Relaxed crystal structures

Mg4AgPb3 (P4/mmm), relaxed in r2SCAN:
{"group": "P4/mmm", "cell": {"a": 3.483, "c": 15.597}, "sites": [["Mg", "2g", 0, 0, 0.0984], ["Mg", "2g", 0, 0, 0.3651], ["Ag", "1c", 0.5, 0.5, 0], ["Pb", "1d", 0.5, 0.5, 0.5], ["Pb", "2h", 0.5, 0.5, 0.232]]}

Mg3AgB4 (P-6m2), relaxed in r2SCAN:
{"group": "P-6m2", "cell": {"a": 3.081, "c": 11.488}, "sites": [["Mg", "1a", 0, 0, 0], ["Mg", "2g", 0, 0, 0.2975], ["B", "2h", "1/3", "2/3", 0.1524], ["B", "2i", "2/3", "1/3", 0.151], ["Ag", "1d", "1/3", "2/3", 0.5]]}

Mg4Ag11Be (I4/mmm), relaxed in r2SCAN:
{"group": "I4/mmm", "cell": {"a": 8.411, "c": 7.677}, "sites": [["Be", "2a", 0, 0, 0], ["Ag", "2b", 0, 0, 0.5], ["Ag", "4c", 0, 0.5, 0], ["Mg", "8h", 0.2589, 0.2589, 0], ["Ag", "16n", 0, 0.2422, 0.2318]]}

Mg8Ag21Be3 (R3m), relaxed in r2SCAN:
{"group": "R3m", "cell": {"a": 11.523, "c": 14.058}, "sites": [["Mg", "3a", 0, 0, 0.002], ["Mg", "3a", 0, 0, 0.4922], ["Mg", "9b", 0.8356, 0.1644, 0.1623], ["Mg", "9b", 0.1648, 0.8352, 0.3289], ["Be", "9b", 0.0689, 0.9311, 0.1672], ["Ag", "9b", 0.9162, 0.0838, 0.8304], ["Ag", "9b", 0.9176, 0.0824, 0.318], ["Ag", "9b", 0.0838, 0.9162, 0.6619], ["Ag", "18c", 0.0019, 0.2475, 0.0005], ["Ag", "18c", 0.3277, 0.4115, 0.1631]]}

Mg4Ag11Be (Amm2), relaxed in r2SCAN:
{"group": "Amm2", "cell": {"a": 4.709, "b": 11.537, "c": 20.048}, "sites": [["Be", "4d", 0, 0.1048, 0.131], ["Mg", "2a", 0, 0, 0.007], ["Mg", "2a", 0, 0, 0.5036], ["Mg", "4d", 0, 0.2465, 0.2508], ["Mg", "4e", 0.5, 0.2456, 0.0865], ["Mg", "2b", 0.5, 0, 0.3332], ["Mg", "2b", 0.5, 0, 0.8359], ["Ag", "4d", 0, 0.2457, 0.006], ["Ag", "4d", 0, 0.3682, 0.128], ["Ag", "2a", 0, 0, 0.2438], ["Ag", "2a", 0, 0, 0.7522], ["Ag", "4d", 0, 0.1238, 0.3772], ["Ag", "4d", 0, 0.3743, 0.3782], ["Ag", "2b", 0.5, 0, 0.0889], ["Ag", "2b", 0.5, 0, 0.5866], ["Ag", "4e", 0.5, 0.1268, 0.207], ["Ag", "4e", 0.5, 0.3755, 0.2112], ["Ag", "4e", 0.5, 0.2489, 0.3352], ["Ag", "4e", 0.5, 0.1257, 0.4612], ["Ag", "4e", 0.5, 0.3757, 0.4607]]}

Mg3Ag8Be (Amm2), relaxed in PBEsol:
{"group": "Amm2", "cell": {"a": 4.633, "b": 16.994, "c": 10.023}, "sites": [["Be", "4d", 0, 0.071, 0.256], ["Mg", "2a", 0, 0, 0.0058], ["Mg", "4d", 0, 0.334, 0.9965], ["Mg", "4e", 0.5, 0.1636, 0.1592], ["Mg", "2b", 0.5, 0, 0.6525], ["Ag", "4d", 0, 0.1646, -0.0011], ["Ag", "2a", 0, 0, 0.4803], ["Ag", "4d", 0, 0.2424, 0.2472], ["Ag", "4d", 0, 0.4162, 0.2452], ["Ag", "2b", 0.5, 0, 0.167], ["Ag", "4e", 0.5, 0.3317, 0.1597], ["Ag", "4e", 0.5, 0.0856, 0.4015], ["Ag", "4e", 0.5, 0.2517, 0.4105], ["Ag", "4e", 0.5, 0.4179, 0.4079]]}

Mg4Ag11Be (Cmcm), relaxed in r2SCAN:
{"group": "Cmcm", "cell": {"a": 11.603, "b": 19.957, "c": 9.406}, "sites": [["Be", "8g", 0.1077, 0.7941, 0.25], ["Mg", "4a", 0, 0, 0], ["Mg", "4b", 0, 0.5, 0], ["Mg", "8d", 0.25, 0.25, 0], ["Mg", "4c", 0, 0.6667, 0.25], ["Mg", "4c", 0, 0.1681, 0.25], ["Mg", "8g", 0.2481, 0.9144, 0.25], ["Ag", "8e", 0.2485, 0, 0], ["Ag", "8f", 0, 0.752, 0.0208], ["Ag", "16h", 0.1271, 0.8726, 0.0046], ["Ag", "16h", 0.3759, 0.8748, 0.0003], ["Ag", "8g", 0.2459, 0.67, 0.25], ["Ag", "8g", 0.3737, 0.7906, 0.25], ["Ag", "4c", 0, 0.909, 0.25], ["Ag", "4c", 0, 0.4159, 0.25], ["Ag", "8g", 0.1241, 0.0426, 0.25], ["Ag", "8g", 0.3738, 0.0416, 0.25]]}
